Relaxed structures: Pmc21 AlGaN2(010) [wurtzite (10-10)] on P4bm Ba2TiSi2O8(110)

4 cells of AlGaN2(010) on 1 of Ba2TiSi2O8(110), with [001] along [001]; the film is strained by +1.4% and −4.0% in the plane and +1.1% along its normal. The learned potential PET-MAD placed the film on the substrate, for up to three pairs of terminations. DFT then relaxed up to 6 Å on each side of the interface, with the rest of the substrate held and the rest of the film rigid, and the same atoms of each slab alone.

The interface (32 Al, 12 Ba, 32 Ga, 64 N, 48 O, 12 Si and 6 Ti atoms), relaxed in r2SCAN+rVV10:
206
Lattice="5.1564 0 0 0 12.0694 0 0 0 53.76" pbc="T T F"
O 1.214 6.59 7.243
Ti 2.772 6.101 7.647
O 2.907 4.425 8.144
O 2.868 1.659 8.537
Ba 0.213 9.157 8.536
Si 2.338 3.06 8.989
O 3.31 7.194 9.042
O 0.78 3.306 9.146
O 3.54 10.735 9.058
Ba 4.92 1.054 10.005
O 1.158 10.651 10.345
O 1.01 7.575 10.387
Si 2.758 10.568 10.441
O 3.107 3.345 10.485
Si 2.593 7.548 10.521
Ba 0.072 5.062 10.835
O 3.171 9.005 10.941
O 3.164 6.544 11.625
O 3.374 11.372 11.714
Si 2.618 3.03 12.036
O 1.032 2.993 12.094
Ba 0.12 9.406 12.575
O 3.32 1.706 12.653
O 3.302 4.273 12.849
O 1.063 0 13.478
Ti 2.764 0 13.478
O 1.063 6.035 13.478
Ti 2.764 6.035 13.478
O 3.326 7.75 14.261
O 3.326 10.354 14.261
Ba 5.144 3.017 14.405
Si 2.644 9.052 14.95
O 1.052 9.052 14.977
O 3.326 0.783 15.193
O 3.326 5.252 15.193
O 1.052 1.499 16.495
Si 2.644 1.472 16.495
O 3.251 3.017 16.495
O 1.052 4.535 16.495
Si 2.644 4.563 16.495
Ba 5.144 6.962 16.495
O 3.251 9.052 16.495
Ba 5.144 11.142 16.495
O 3.326 0.783 17.798
O 3.326 5.252 17.798
O 1.052 9.052 18.013
Si 2.644 9.052 18.041
Ba 5.144 3.017 18.586
O 3.326 7.75 18.73
O 3.326 10.354 18.73
O 1.063 0 19.513
Ti 2.764 0 19.513
O 1.063 6.035 19.513
Ti 2.764 6.035 19.513
O 3.398 1.675 20.235
O 3.238 4.243 20.165
Ba 0.047 9.539 20.435
Si 2.695 2.925 20.966
O 1.117 2.815 21.069
O 3.138 6.623 21.346
O 3.327 11.416 21.484
Ba 0.076 5.165 21.802
O 0.875 7.76 22.018
Si 2.397 7.564 22.436
O 3.171 9.029 22.398
O 3.423 3.132 22.463
Si 2.685 10.607 22.751
O 1.09 10.723 22.756
Ba 0.154 1.031 23.333
O 1.232 3.831 23.788
Si 2.756 3.282 23.96
O 2.472 7.027 23.987
O 5.072 6.192 24.163
Ba 0.021 8.824 24.263
O 3.335 10.853 24.261
O 3.064 1.818 24.57
Ti 1.32 5.573 24.804
O 3.365 4.467 24.864
Ga 2.846 10.655 26.238
N 0.947 1.527 26.402
Ga 2.821 1.534 26.449
N 0.986 10.53 26.374
N 1.038 7.498 26.516
N 1.073 4.624 26.568
Ga 3.008 4.496 26.696
Ga 2.86 7.547 26.712
Al 0.375 0 27.212
Al 0.407 2.999 27.299
Al 0.444 9.094 27.348
N 3.68 9.12 27.268
N 3.621 12.066 27.28
N 3.678 2.962 27.471
Al 0.41 6.07 27.486
N 3.694 6.067 27.503
N 1.058 0.007 29.054
Al 2.957 0.008 29.083
N 1.082 3.031 29.11
N 1.086 9.069 29.117
Al 2.979 9.108 29.133
Al 2.967 2.995 29.201
N 1.094 6.054 29.212
Al 2.969 6.049 29.258
N 3.591 10.59 30.049
Ga 0.396 1.503 30.061
N 3.585 1.484 30.074
Ga 0.399 4.508 30.106
N 3.597 4.522 30.093
Ga 0.397 7.585 30.114
N 3.594 7.596 30.069
Ga 0.4 10.603 30.073
N 1.009 1.526 31.932
Ga 2.972 1.521 31.915
N 1.009 4.544 31.932
Ga 2.972 4.539 31.915
N 1.009 7.561 31.932
Ga 2.972 7.556 31.915
N 1.009 10.578 31.932
Ga 2.972 10.573 31.915
Al 0.392 0.016 32.845
Al 0.392 3.034 32.845
Al 0.392 6.051 32.845
Al 0.392 9.068 32.845
N 3.656 0.009 32.897
N 3.656 3.026 32.897
N 3.656 6.043 32.897
N 3.656 9.061 32.897
N 1.078 0.009 34.597
Al 2.972 0.017 34.65
N 1.078 3.026 34.597
Al 2.972 3.034 34.65
N 1.078 6.044 34.597
Al 2.972 6.051 34.65
N 1.078 9.061 34.597
Al 2.972 9.069 34.65
Ga 0.395 1.522 35.58
N 3.588 1.527 35.562
Ga 0.395 4.539 35.58
N 3.588 4.544 35.562
Ga 0.395 7.557 35.58
N 3.588 7.561 35.562
Ga 0.395 10.574 35.58
N 3.588 10.579 35.562
N 1.009 1.526 37.424
Ga 2.972 1.521 37.407
N 1.009 4.544 37.424
Ga 2.972 4.539 37.407
N 1.009 7.561 37.424
Ga 2.972 7.556 37.407
N 1.009 10.578 37.424
Ga 2.972 10.573 37.407
Al 0.392 0.016 38.337
Al 0.392 3.034 38.337
Al 0.392 6.051 38.337
Al 0.392 9.068 38.337
N 3.656 0.009 38.389
N 3.656 3.026 38.389
N 3.656 6.043 38.389
N 3.656 9.061 38.389
N 1.078 0.009 40.089
Al 2.972 0.017 40.142
N 1.078 3.026 40.089
Al 2.972 3.034 40.142
N 1.078 6.044 40.089
Al 2.972 6.051 40.142
N 1.078 9.061 40.089
Al 2.972 9.069 40.142
Ga 0.395 1.522 41.072
N 3.588 1.527 41.054
Ga 0.395 4.539 41.072
N 3.588 4.544 41.054
Ga 0.395 7.557 41.072
N 3.588 7.561 41.054
Ga 0.395 10.574 41.072
N 3.588 10.579 41.054
N 1.019 1.522 42.911
Ga 2.987 1.524 42.906
N 1.019 4.539 42.911
Ga 2.987 4.541 42.906
N 1.019 7.557 42.911
Ga 2.987 7.559 42.906
N 1.019 10.574 42.911
Ga 2.987 10.576 42.906
Al 0.379 0.013 43.78
Al 0.379 3.031 43.78
Al 0.379 6.048 43.78
Al 0.379 9.066 43.78
N 3.652 0.015 43.881
N 3.652 3.033 43.881
N 3.652 6.05 43.881
N 3.652 9.067 43.881
N 1.09 0.013 45.585
N 1.09 3.03 45.585
N 1.09 6.048 45.585
N 1.09 9.065 45.585
Al 2.979 0.013 45.71
Al 2.979 3.03 45.71
Al 2.979 6.048 45.71
Al 2.979 9.065 45.71
Ga 0.205 1.521 46.283
Ga 0.205 4.538 46.283
Ga 0.205 7.556 46.283
Ga 0.205 10.573 46.283
N 3.578 1.521 46.523
N 3.578 4.538 46.523
N 3.578 7.556 46.523
N 3.578 10.573 46.523

The strained slab of Pmc21 AlGaN2(010) [wurtzite (10-10)] alone (32 Al, 32 Ga and 64 N atoms), relaxed in r2SCAN+rVV10:
128
Lattice="5.1564 0 0 0 12.0694 0 0 0 33.6" pbc="T T F"
N 1.022 1.524 6.767
N 1.022 4.541 6.767
N 1.022 7.558 6.767
N 1.022 10.576 6.767
Ga 2.805 1.523 6.996
Ga 2.805 4.54 6.996
Ga 2.805 7.558 6.996
Ga 2.805 10.575 6.996
Al 0.419 0.015 7.576
Al 0.419 3.032 7.576
Al 0.419 6.049 7.576
Al 0.419 9.067 7.576
N 3.682 0.014 7.705
N 3.682 3.032 7.705
N 3.682 6.049 7.705
N 3.682 9.066 7.705
N 1.083 0.015 9.415
N 1.082 3.033 9.415
N 1.083 6.05 9.415
N 1.083 9.067 9.415
Al 2.967 0.015 9.507
Al 2.967 3.032 9.507
Al 2.967 6.049 9.507
Al 2.967 9.066 9.507
Ga 0.413 1.524 10.385
N 3.602 1.523 10.384
Ga 0.413 4.542 10.385
N 3.602 4.54 10.384
Ga 0.413 7.559 10.385
N 3.602 7.558 10.384
Ga 0.413 10.576 10.385
N 3.602 10.575 10.384
N 1.016 1.528 12.24
Ga 2.979 1.523 12.223
N 1.016 4.545 12.24
Ga 2.979 4.54 12.223
N 1.016 7.562 12.24
Ga 2.979 7.558 12.223
N 1.016 10.58 12.24
Ga 2.979 10.575 12.223
Al 0.399 0.018 13.153
N 3.662 0.01 13.205
Al 0.399 3.035 13.153
N 3.662 3.027 13.205
N 3.662 6.045 13.205
Al 0.399 6.053 13.153
Al 0.399 9.07 13.153
N 3.662 9.062 13.205
N 1.085 0.011 14.905
N 1.085 3.028 14.905
N 1.085 6.045 14.905
N 1.085 9.063 14.905
Al 2.979 0.018 14.957
Al 2.979 3.035 14.957
Al 2.979 6.053 14.957
Al 2.979 9.07 14.957
Ga 0.402 1.524 15.888
N 3.595 1.528 15.87
Ga 0.402 4.541 15.888
N 3.595 4.545 15.87
Ga 0.402 7.558 15.888
N 3.595 7.563 15.87
Ga 0.402 10.576 15.888
N 3.595 10.58 15.87
N 1.016 1.528 17.732
Ga 2.979 1.523 17.715
N 1.016 4.545 17.732
Ga 2.979 4.54 17.715
N 1.016 7.562 17.732
Ga 2.979 7.558 17.715
N 1.016 10.58 17.732
Ga 2.979 10.575 17.715
Al 0.399 0.018 18.645
Al 0.399 3.035 18.645
Al 0.399 6.053 18.645
Al 0.399 9.07 18.645
N 3.662 0.01 18.697
N 3.662 3.027 18.697
N 3.662 6.045 18.697
N 3.662 9.062 18.697
N 1.085 0.011 20.397
Al 2.979 0.018 20.449
N 1.085 3.028 20.397
Al 2.979 3.035 20.449
N 1.085 6.045 20.397
Al 2.979 6.053 20.449
N 1.085 9.063 20.397
Al 2.979 9.07 20.449
Ga 0.402 1.524 21.38
N 3.595 1.528 21.362
Ga 0.402 4.541 21.38
N 3.595 4.545 21.362
Ga 0.402 7.558 21.38
N 3.595 7.563 21.362
Ga 0.402 10.576 21.38
N 3.595 10.58 21.362
N 1.026 1.524 23.219
Ga 2.994 1.525 23.214
N 1.026 4.541 23.219
Ga 2.994 4.543 23.214
N 1.026 7.558 23.219
Ga 2.994 7.56 23.214
N 1.026 10.576 23.219
Ga 2.994 10.577 23.214
Al 0.386 0.015 24.087
Al 0.386 3.032 24.087
Al 0.386 6.05 24.087
Al 0.386 9.067 24.087
N 3.659 0.017 24.189
N 3.659 3.034 24.189
N 3.659 6.051 24.189
N 3.659 9.069 24.189
N 1.097 0.014 25.893
N 1.097 3.032 25.893
N 1.097 6.049 25.893
N 1.097 9.066 25.893
Al 2.986 0.014 26.018
Al 2.986 3.032 26.018
Al 2.986 6.049 26.018
Al 2.986 9.066 26.018
Ga 0.211 1.523 26.59
Ga 0.211 4.54 26.59
Ga 0.211 7.557 26.59
Ga 0.211 10.575 26.59
N 3.585 1.523 26.831
N 3.585 4.54 26.831
N 3.585 7.557 26.831
N 3.585 10.575 26.831
